Relaxed structures: Zn0.4375Cd0.1875Mg0.375Se0.5625Te0.4375/Zn0.0625Cd0.5625Mg0.375Se on Zn0.0625Cd0.5625Mg0.375Se(001)

Each layer is strained to the substrate's lattice, and an alloy is one quasirandom cell.

Bulk Zn0.4375Cd0.1875Mg0.375Se0.5625Te0.4375, strained in its (001) plane (3 Cd, 6 Mg, 9 Se, 7 Te and 7 Zn atoms), relaxed in r2SCAN+rVV10:
32
Lattice="8.5107 0 0 0 8.5107 0 0 0 12.1389" pbc="T T T"
Mg 4.245 0.043 0.518
Mg 4.398 4.176 0.687
Zn 8.488 0.076 0.784
Mg 8.394 4.189 0.976
Te 2.111 0.097 2.305
Te 6.364 0.119 2.295
Se 6.308 4.092 2.409
Te 2.216 4.193 2.417
Cd 6.303 6.313 3.823
Zn 2.127 2.109 4.006
Zn 6.381 2.164 3.951
Mg 2.245 6.44 3.992
Se 4.282 2.08 5.298
Se 8.48 2.15 5.347
Se 4.277 6.436 5.514
Te 8.485 6.357 5.537
Zn 4.354 0.073 6.73
Zn 8.389 0.149 6.815
Mg 4.256 4.198 6.795
Zn 8.479 4.101 6.902
Te 2.153 0.069 8.175
Se 6.341 0.14 8.206
Se 2.088 4.174 8.189
Se 6.402 4.118 8.252
Zn 6.327 2.121 9.69
Cd 6.348 6.399 9.655
Mg 2.239 2.246 9.824
Cd 2.171 6.294 9.778
Se 4.371 2.165 11.21
Te 8.422 2.12 11.291
Se 4.3 6.321 11.372
Te 8.47 6.406 11.479

Bulk Zn0.0625Cd0.5625Mg0.375Se, strained in its (001) plane (9 Cd, 6 Mg, 16 Se and 1 Zn atoms), relaxed in r2SCAN+rVV10:
32
Lattice="8.5107 0 0 0 8.5107 0 0 0 12.0238" pbc="T T T"
Cd 4.211 4.243 0.747
Cd 0.042 0.014 0.778
Mg 4.228 0.026 0.752
Cd 0.035 4.236 0.759
Se 6.332 0.001 2.205
Se 2.191 0.119 2.328
Se 6.376 4.254 2.255
Se 2.127 4.143 2.381
Zn 2.142 2.114 3.792
Cd 6.363 2.111 3.797
Cd 2.146 6.402 3.771
Cd 6.362 6.398 3.786
Se 0.113 2.074 5.203
Se 4.137 2.125 5.262
Se 0.004 6.436 5.307
Se 4.249 6.383 5.367
Mg 0.034 0.026 6.76
Mg 4.218 0.022 6.756
Cd 0.05 4.227 6.755
Mg 4.224 4.231 6.751
Se 6.38 0.009 8.144
Se 6.338 4.249 8.201
Se 2.193 4.251 8.319
Se 2.127 8.508 8.258
Mg 2.142 2.106 9.728
Cd 6.367 2.11 9.749
Mg 2.14 6.397 9.734
Cd 6.364 6.401 9.756
Se 0.054 2.121 11.205
Se 0.057 6.385 11.235
Se 4.197 2.076 11.254
Se 4.187 6.442 11.286

A superlattice of the two layers (19 Cd, 17 Mg, 37 Se, 11 Te and 12 Zn atoms), relaxed in r2SCAN:
96
Lattice="8.5107 0 0 0 8.5107 0 0 0 36.2471" pbc="T T T"
Mg 4.207 0.059 0.658
Zn 0.036 0.066 0.766
Mg 4.319 4.167 0.799
Mg 8.45 4.206 0.814
Te 6.419 0.146 2.275
Se 6.379 4.09 2.32
Te 2.087 0.074 2.394
Te 2.139 4.216 2.466
Cd 6.337 6.302 3.763
Zn 6.412 2.197 3.921
Zn 2.111 2.125 4.024
Mg 2.235 6.426 4.061
Se 4.303 2.102 5.27
Se 8.473 2.164 5.365
Se 4.32 6.433 5.489
Te 8.461 6.362 5.556
Zn 4.367 0.083 6.698
Zn 8.384 0.159 6.821
Mg 4.284 4.203 6.784
Zn 8.481 4.109 6.916
Te 2.165 0.087 8.154
Se 6.334 0.153 8.2
Se 2.108 4.185 8.172
Se 6.404 4.119 8.256
Cd 6.352 6.409 9.634
Zn 6.325 2.123 9.695
Mg 2.235 2.264 9.81
Cd 2.165 6.309 9.757
Se 4.365 2.173 11.195
Te 8.422 2.119 11.286
Se 4.301 6.324 11.338
Te 8.466 6.406 11.463
Mg 4.261 0.036 12.608
Mg 4.415 4.194 12.787
Zn 8.487 0.071 12.919
Mg 8.363 4.192 13.099
Te 2.14 0.086 14.388
Te 6.348 0.107 14.416
Se 6.288 4.121 14.55
Te 2.22 4.186 14.469
Cd 6.269 6.329 16.007
Mg 2.288 6.412 16.044
Zn 2.149 2.117 16.064
Zn 6.345 2.162 16.061
Se 8.5 2.131 17.347
Se 4.251 2.072 17.429
Te 0.046 6.367 17.587
Se 4.213 6.433 17.677
Mg 4.242 0.078 19.062
Cd 0.013 0.163 19.133
Cd 0.027 4.076 19.147
Cd 4.214 4.168 19.057
Se 6.307 0.052 20.559
Se 2.201 0.165 20.635
Se 6.353 4.205 20.614
Se 2.146 4.098 20.721
Cd 2.137 6.41 22.038
Cd 6.364 6.399 22.077
Zn 2.158 2.103 22.162
Cd 6.342 2.11 22.207
Se 0.12 2.062 23.561
Se 0.009 6.438 23.604
Se 4.121 2.118 23.651
Se 4.237 6.382 23.656
Mg 0.04 0.003 25.09
Cd 0.049 4.239 25.075
Mg 4.208 4.253 25.067
Mg 4.206 8.502 25.081
Se 6.374 -0.001 26.448
Se 6.324 4.249 26.509
Se 2.192 4.256 26.642
Se 2.127 8.497 26.583
Mg 2.148 2.105 28.032
Mg 2.144 6.393 28.048
Cd 6.348 2.104 28.052
Cd 6.348 6.399 28.062
Se 0.053 2.113 29.49
Se 0.055 6.386 29.515
Se 4.186 2.059 29.581
Se 4.179 6.439 29.605
Cd 0.031 4.238 31.048
Cd 0.054 0.005 31.083
Mg 4.212 0.007 31.106
Cd 4.207 4.237 31.086
Se 6.344 8.49 32.511
Se 6.394 4.268 32.57
Se 2.171 0.087 32.678
Se 2.097 4.154 32.699
Zn 2.1 2.119 34.088
Cd 6.423 2.098 34.071
Cd 6.416 6.405 34.119
Cd 2.105 6.378 34.151
Se 4.154 2.156 35.463
Se 0.111 2.083 35.565
Se 4.276 6.338 35.676
Se 8.501 6.442 35.748
